Relaxed surfaces of GaAlW3O12 (P213)

Miller indices refer to the conventional cell with roughly a = 10.4 Å. A slab's termination, or an adsorbate's site, needn't be the most stable one. Unless it was free, the lattice is the bulk crystal's, which may come from another functional.

A (201) slab (12 Al, 12 Ga, 144 O and 36 W atoms), relaxed in r2SCAN with the first 110 atoms held:
204
Lattice="10.4468 0 0 0 23.3597 0 0 0 30.6091" pbc="T T F"
W 10.252 1.264 11.58
O 8.568 1.8 11.635
O 7.82 11.185 11.692
O 2.643 11.856 11.653
O 5.049 21.436 11.725
Ga 3.5 20.253 11.825
O 1.879 19.168 11.938
O 1.734 16.068 12.042
O 3.489 4.649 12.172
W 7.3 5.946 12.22
W 9.12 10.098 12.192
O 7.564 4.199 12.358
O 5.566 6.288 12.446
O 0.174 11.026 12.36
W 6.55 22.127 12.366
O 3.009 7.241 12.467
O 8.106 16.19 12.513
Ga 6.946 2.36 12.571
O 6.359 0.499 12.669
O 5.777 12.499 12.777
O 4.514 19.008 12.934
O 9.737 18.368 13.003
O 0.553 1.517 13.16
O 1.136 13.517 13.268
Ga 1.723 11.656 13.366
O 2.882 21.185 13.424
O 8.233 6.774 13.47
O 0.343 7.728 13.491
O 5.398 2.99 13.577
O 2.341 9.817 13.58
W 1.327 15.249 13.571
W 3.897 3.917 13.745
W 2.077 8.07 13.717
O 8.713 9.367 13.765
O 6.957 21.307 13.895
O 7.102 18.208 13.999
Ga 8.724 17.122 14.112
O 2.596 2.831 14.245
O 10.273 15.94 14.212
O 7.867 2.16 14.284
O 3.344 12.216 14.302
W 5.029 12.752 14.357
W 5.418 18.573 14.394
Al 9.274 7.77 14.661
O 2.627 15.501 14.74
O 2.214 0.261 14.817
O 5.078 14.485 14.768
Al 1.173 1.811 14.899
O 4.087 5.199 14.949
W 3.147 22.123 14.904
O 0.71 11.516 15.028
O 4.881 22.51 15.042
O 0.146 3.418 15.075
O 4.67 17.157 15.141
O 2.58 7.488 15.309
O 7.804 15.872 15.3
O 9.893 6.203 15.469
O 5.369 19.942 15.534
O 10.104 0.85 15.567
O 5.933 11.844 15.581
W 8.37 1.236 15.705
O 9.311 18.161 15.66
Al 6.396 21.548 15.71
O 10.301 8.875 15.841
O 7.437 23.098 15.792
O 7.851 7.859 15.869
Al 4.05 15.59 15.948
W 0.195 4.787 16.215
W 10.252 10.608 16.252
O 8.568 11.144 16.307
O 2.643 21.2 16.325
O 5.049 7.42 16.397
O 7.82 20.529 16.364
Ga 3.5 6.237 16.497
O 1.879 5.152 16.61
O 1.734 2.052 16.714
O 3.489 13.993 16.844
W 7.3 15.29 16.892
W 9.12 19.442 16.864
W 6.55 8.111 17.038
O 7.564 13.543 17.029
O 0.174 20.37 17.032
O 5.566 15.632 17.118
O 3.009 16.585 17.139
O 8.106 2.174 17.185
Ga 6.946 11.704 17.243
O 6.359 9.842 17.341
O 5.777 21.843 17.449
O 4.514 4.992 17.606
O 9.737 4.352 17.675
O 0.553 10.861 17.832
O 1.136 22.861 17.94
Ga 1.723 20.999 18.038
O 2.882 7.17 18.096
O 8.233 16.118 18.142
W 1.327 1.233 18.243
O 5.398 12.334 18.249
O 0.343 17.072 18.163
O 2.341 19.161 18.252
W 3.897 13.261 18.417
W 2.077 17.414 18.389
O 8.713 18.711 18.437
O 6.957 7.291 18.567
O 7.102 4.192 18.671
Ga 8.724 3.107 18.784
O 10.273 1.924 18.884
O 2.596 12.175 18.917
O 7.867 11.504 18.956
O 3.344 21.56 18.974
W 5.029 22.095 19.029
O 1.392 21.854 6.747
O 2.175 6.684 7.344
O 1.226 1.253 7.704
O 4.745 9.329 8.002
W 0.99 22.804 8.102
O 6.022 3.335 8.231
O 4.829 17.787 8.158
O 1.112 4.301 8.442
W 1.389 6.078 8.716
O 9.716 22.37 8.72
Ga 1.695 2.606 8.784
O 2.821 11.733 8.84
O 10.231 6.96 8.904
O 7.319 8.517 8.864
O 3.42 2.751 9.318
W 5.649 9.094 9.413
O 2.371 16.86 9.4
O 2.049 22.396 9.403
W 5.082 3.443 9.645
Ga 8.754 7.713 9.61
W 3.949 17.797 9.625
O 7.762 16.268 9.7
O 2.125 14.258 9.994
O 4.995 5.186 10.072
O 2.5 6.257 10.095
W 3.108 12.756 10.175
O 3.733 19.597 10.153
O 0.702 2.142 10.324
O 5.844 10.672 10.268
O 4.884 13.089 10.313
Al 1.26 15.811 10.294
Al 9.355 21.758 10.288
O 4.813 7.868 10.434
O 0.137 17.431 10.431
O 7.901 6.405 10.603
O 10.09 14.982 10.634
O 9.877 20.163 10.678
O 4.876 16.974 10.825
O 5.937 2.537 10.936
O 9.359 8.849 10.926
O 7.466 13.671 10.885
W 8.325 15.281 10.958
Al 6.332 12.296 11.056
O 7.781 21.896 11.076
Al 4.037 6.327 11.205
O 10.27 22.859 11.352
W 0.197 18.777 11.534
W 5.42 4.583 19.075
O 5.047 0.501 19.257
Al 9.26 17.033 19.404
O 2.557 1.463 19.533
Al 1.109 11.064 19.553
W 3.101 8.079 19.651
O 2.243 9.689 19.724
O 4.135 14.51 19.683
O 0.714 20.822 19.674
O 10.099 6.385 19.784
O 4.653 3.197 19.931
O 4.867 8.377 19.975
O 2.677 16.955 20.006
O 5.361 5.929 20.178
O 10.036 15.492 20.175
Al 4.131 1.602 20.321
Al 6.484 7.549 20.315
O 10.108 10.271 20.296
O 0.621 12.687 20.341
O 5.925 21.217 20.285
W 8.332 10.603 20.434
O 8.956 3.763 20.456
O 7.723 17.102 20.514
O 10.218 18.173 20.537
O 7.348 9.102 20.615
O 2.538 7.092 20.909
W 9.173 5.563 20.984
Ga 3.531 15.647 20.999
W 10.305 19.917 20.964
O 7.272 0.964 21.206
O 7.594 6.5 21.209
W 0.425 14.266 21.196
O 8.643 20.609 21.291
O 2.096 14.843 21.745
O 5.007 16.4 21.705
O 8.045 11.627 21.769
Ga 6.919 20.754 21.825
O 4.493 0.99 21.889
W 6.613 17.281 21.893
O 6.335 19.059 22.167
O 0.798 20.025 22.378
W 6.213 0.556 22.507
O 10.052 5.573 22.451
O 9.969 14.03 22.607
O 6.449 22.106 22.905
O 7.399 16.676 23.265
O 6.616 1.506 23.862

A (110) slab (8 Al, 8 Ga, 96 O and 24 W atoms), relaxed in r2SCAN with the first 85 atoms held:
136
Lattice="10.4468 0 0 0 14.774 0 0 0 32.3881" pbc="T T F"
O 5.078 0.984 11.844
O 10.273 2.54 11.776
O 5.933 12.995 11.78
W 6.55 8.993 11.982
W 10.252 11.611 12.026
O 2.627 1.957 12.138
Ga 8.724 3.693 12.056
O 8.568 12.102 12.247
O 7.102 4.759 12.291
O 2.882 7.766 12.687
O 7.804 2.132 12.787
W 5.418 4.98 12.782
O 6.359 10.54 12.817
O 4.67 3.401 13.042
O 6.957 7.732 13.173
Al 4.05 1.659 13.312
Ga 6.946 12.337 13.312
O 0.553 11.351 13.605
O 7.564 14.149 13.691
O 3.489 14.635 13.658
O 9.311 4.189 13.853
W 7.3 1.076 14.113
O 5.369 5.918 14.296
O 5.566 1.329 14.436
W 3.147 8.187 14.388
O 5.398 12.617 14.466
O 4.881 8.51 14.642
O 3.009 2.227 14.757
O 2.214 9.636 14.779
O 7.867 11.606 14.874
W 3.897 13.443 14.919
Al 6.396 7.387 14.971
O 2.596 12.255 15.049
O 7.82 6.213 15.269
Al 1.173 11.08 15.347
W 9.12 5.024 15.4
O 2.643 6.862 15.444
O 7.437 8.832 15.539
O 8.233 1.466 15.561
O 10.104 9.957 15.677
O 0.343 2.364 15.883
O 0.174 5.851 15.853
W 8.37 10.28 15.93
O 0.146 12.549 16.022
W 2.077 2.618 16.206
O 4.087 14.278 16.466
O 2.341 4.319 16.627
O 8.713 3.833 16.661
O 5.777 7.117 16.714
Al 9.274 2.035 17.006
Ga 1.723 6.13 17.006
O 1.734 10.735 17.145
O 9.893 0.292 17.276
O 2.58 1.562 17.531
O 1.136 7.927 17.502
W 0.195 13.487 17.536
O 8.106 10.702 17.631
O 1.879 13.708 18.027
O 3.344 6.366 18.072
O 7.851 1.737 18.18
Ga 3.5 0 18.263
W 5.029 6.857 18.293
W 1.327 9.474 18.337
O 5.049 1.153 18.542
O 10.301 2.71 18.474
O 0.71 5.472 18.538
O 9.737 12.613 18.784
O 4.514 13.242 18.921
O 5.933 5.608 19.167
O 5.078 8.371 19.231
O 10.273 9.927 19.163
W 6.55 1.606 19.369
W 10.252 4.224 19.413
Ga 8.724 11.08 19.443
O 2.627 9.344 19.525
O 8.568 4.715 19.634
O 7.102 12.146 19.678
O 2.882 0.379 20.074
O 6.359 3.153 20.204
O 7.804 9.519 20.174
W 5.418 12.367 20.169
O 4.67 10.788 20.429
O 6.957 0.345 20.56
Ga 6.946 4.95 20.699
Al 4.05 9.046 20.699
O 2.345 9.827 7.278
O 0.287 5.5 8.25
O 10.382 9.47 8.691
W 1.678 10.046 8.818
O 1.728 11.859 9.149
O 6.25 14.674 9.516
O 1.259 0.594 9.938
W 0.454 5.628 9.93
O 2.6 8.977 9.948
O 1.517 3.624 10.014
Ga 1.818 13.554 9.985
Al 9.57 8.853 10.15
O 3.584 13.759 10.181
O 2.137 6.253 10.321
O 10.067 7.228 10.305
O 9.528 4.691 10.746
O 7.9 9.065 10.752
W 5.211 14.304 10.823
W 1.328 2.135 10.95
Ga 3.406 7.445 10.957
O 5.057 8.534 11.125
O 10.417 10.032 11.176
O 0.66 13.015 11.31
O 4.566 5.91 11.51
O 0.6 3.897 20.948
O 7.436 6.745 21.075
O 9.296 11.617 21.166
O 3.269 7.523 21.344
O 10.105 14.413 21.378
W 7.21 8.484 21.517
O 5.096 5.233 21.625
O 5.4 13.298 21.662
W 3.181 0.645 21.84
O 5.451 8.827 21.844
O 7.792 4.241 22.24
W 9.377 13.086 22.248
Al 6.553 0.057 22.311
O 4.931 0.917 22.281
O 2.263 2.112 22.4
W 3.729 6.076 22.392
Al 1.264 3.521 22.572
O 2.321 4.922 22.727
O 2.631 14.058 22.684
O 7.705 13.616 22.834
O 8.098 8.819 22.928
O 7.538 1.478 22.988
W 8.364 3.026 23.414
O 10.217 3.126 23.399
O 10.372 12.722 23.604
O 4.266 6.656 23.89
O 7.826 3.494 24.952

A (210) slab (12 Al, 12 Ga, 144 O and 36 W atoms), relaxed in r2SCAN with the first 114 atoms held:
204
Lattice="10.4468 0 0 0 23.3597 0 0 0 31.2637" pbc="T T F"
O 5.049 13.456 11.614
Al 1.173 0.525 11.722
Ga 1.723 18.663 11.73
O 10.104 22.714 11.68
O 2.596 1.733 11.811
O 4.67 7.984 11.779
O 5.777 19.692 11.765
W 5.418 9.564 12.032
O 10.301 14.954 12.042
W 8.37 22.941 12.022
W 3.897 2.901 12.063
W 7.3 5.439 12.059
O 5.566 5.578 12.446
W 6.55 13.624 12.541
O 0.146 1.704 12.827
O 9.311 8.475 12.797
O 2.882 12.237 12.823
O 3.344 18.55 12.816
O 1.136 20.212 12.769
O 3.009 6.328 13.035
O 0.71 17.555 12.976
W 5.029 18.946 13.181
O 6.957 12.052 13.273
O 1.734 22.988 13.319
W 10.252 16.094 13.411
O 8.233 5.352 13.557
O 5.933 17.485 13.616
O 4.087 3.204 13.794
O 5.369 9.976 13.765
O 6.359 14.828 13.823
O 8.568 16.49 13.776
O 8.106 22.803 13.769
O 0.343 6.102 14.146
W 1.327 21.415 14.05
W 2.077 6.24 14.532
W 9.12 8.778 14.529
O 5.078 20.086 14.55
W 0.195 2.115 14.56
W 3.147 12.099 14.57
O 9.893 3.696 14.813
O 7.82 9.947 14.781
O 0.553 15.348 14.827
Al 6.396 11.155 14.87
O 4.881 12.325 14.912
Ga 6.946 16.376 14.861
O 10.273 21.583 14.978
O 1.879 2.17 15.096
Al 9.274 5.434 15.107
O 2.627 20.915 15.137
O 0.174 9.419 15.22
O 2.643 10.507 15.152
O 8.713 7.249 15.348
O 2.214 13.35 15.398
O 9.737 0.891 15.468
O 2.58 4.819 15.456
O 2.341 7.721 15.47
Ga 8.724 22.589 15.608
Ga 3.5 3.107 15.656
O 4.514 1.445 15.796
O 7.564 17.975 15.793
O 7.804 20.876 15.808
O 7.437 12.346 15.865
O 3.489 18.446 15.915
O 5.398 16.276 16.044
O 7.851 4.78 16.127
O 7.867 15.188 16.111
O 7.102 0.166 16.168
Al 4.05 20.262 16.156
O 5.049 4.112 16.286
Ga 1.723 9.32 16.402
O 5.777 10.348 16.437
O 10.104 13.371 16.352
Al 1.173 14.54 16.394
O 2.596 15.749 16.483
O 4.67 22 16.451
W 5.418 0.221 16.704
O 10.301 5.61 16.714
W 8.37 13.597 16.694
W 3.897 16.917 16.735
W 7.3 19.455 16.731
O 5.566 19.594 17.118
W 6.55 4.281 17.213
O 1.136 10.868 17.441
O 2.882 2.893 17.495
O 3.344 9.206 17.488
O 0.146 15.72 17.499
O 9.311 22.491 17.469
O 0.71 8.211 17.648
O 3.009 20.344 17.706
O 6.957 2.708 17.945
W 5.029 9.602 17.853
O 1.734 13.644 17.991
W 10.252 6.75 18.083
O 8.233 19.368 18.229
O 5.933 8.141 18.288
O 5.369 0.632 18.437
O 8.568 7.146 18.448
O 8.106 13.459 18.441
O 6.359 5.484 18.494
O 4.087 17.22 18.466
W 1.327 12.071 18.722
O 0.343 20.118 18.818
W 3.147 2.755 19.242
O 5.078 10.742 19.222
W 0.195 16.131 19.232
W 2.077 20.256 19.204
W 9.12 22.794 19.201
O 7.82 0.603 19.453
Al 6.396 1.811 19.542
O 0.553 6.004 19.498
Ga 6.946 7.032 19.533
O 9.893 17.712 19.485
O 4.881 2.981 19.584
O 10.273 12.239 19.65
O 0.161 2.292 7.529
O 1.235 7.131 7.874
O 0.183 11.394 7.983
O 9.574 18.008 8.146
O 2.817 16.018 8.202
O 2.526 21.518 8.23
O 8.096 1.967 9.07
W 9.981 2.37 9.116
O 0.361 15.236 9.41
W 1.321 7.648 9.493
O 1.444 9.4 9.488
O 10.198 3.972 9.715
W 0.242 11.379 9.676
W 2.094 15.643 9.696
W 9.005 18.071 9.741
O 5.003 21.256 9.71
O 7.551 19.254 9.763
W 3.134 21.374 9.806
O 9.803 12.92 10.113
O 0.474 1.25 10.207
O 2.787 6.85 10.317
O 10.14 7.409 10.292
O 1.915 11.781 10.294
O 8.643 16.359 10.263
Al 6.44 20.47 10.329
O 9.48 10.164 10.382
O 2.945 14.22 10.418
Ga 7.062 2.34 10.462
Al 9.429 14.653 10.475
O 2.563 19.826 10.479
O 10.336 18.694 10.744
O 2.218 17.075 10.789
O 2.407 22.679 10.808
O 7.503 4.021 11.012
Ga 8.843 8.559 10.98
Ga 3.416 12.52 11.043
O 7.413 21.787 11.049
O 7.708 6.882 11.144
O 4.54 10.829 11.127
O 5.358 2.244 11.198
O 3.546 4.448 11.272
O 7.078 9.42 11.431
O 7.835 14.107 11.418
Al 3.917 6.304 11.547
O 7.856 1.243 11.727
O 2.632 1.093 19.536
Al 9.14 19.392 19.717
O 2.611 11.588 19.845
O 1.854 16.275 19.833
O 8.77 21.248 19.992
O 0.134 0.092 20.065
O 9.763 14.867 20.137
O 2.485 18.814 20.119
O 2.19 3.908 20.215
Ga 8.639 13.176 20.221
Ga 3.62 17.136 20.284
O 2.28 21.674 20.252
O 7.631 3.017 20.456
O 5.112 7.001 20.52
O 7.441 8.621 20.475
O 7.786 5.87 20.784
Al 4.206 11.042 20.789
O 8.169 11.475 20.845
Ga 1.839 23.356 20.802
Al 1.217 5.225 20.935
O 4.257 15.532 20.882
O 8.011 18.846 20.946
O 3.42 9.337 21.001
O 7.138 13.914 20.97
O 4.917 18.287 20.972
O 5.697 1.086 21.057
O 4.58 12.776 21.151
W 8.358 4.322 21.457
O 2.328 6.441 21.501
W 3.782 7.625 21.523
O 4.974 21.723 21.549
O 10.227 4.44 21.553
W 7.317 10.053 21.568
W 5.465 14.317 21.588
O 6.668 16.296 21.776
W 6.545 18.047 21.771
O 5.585 10.459 21.854
W 4.758 23.326 22.147
O 2.872 0.369 22.194
O 7.749 4.177 23.034
O 4.35 7.688 23.118
O 8.04 9.678 23.062
O 5.406 14.302 23.281
O 6.459 18.565 23.389
O 5.385 0.044 23.734
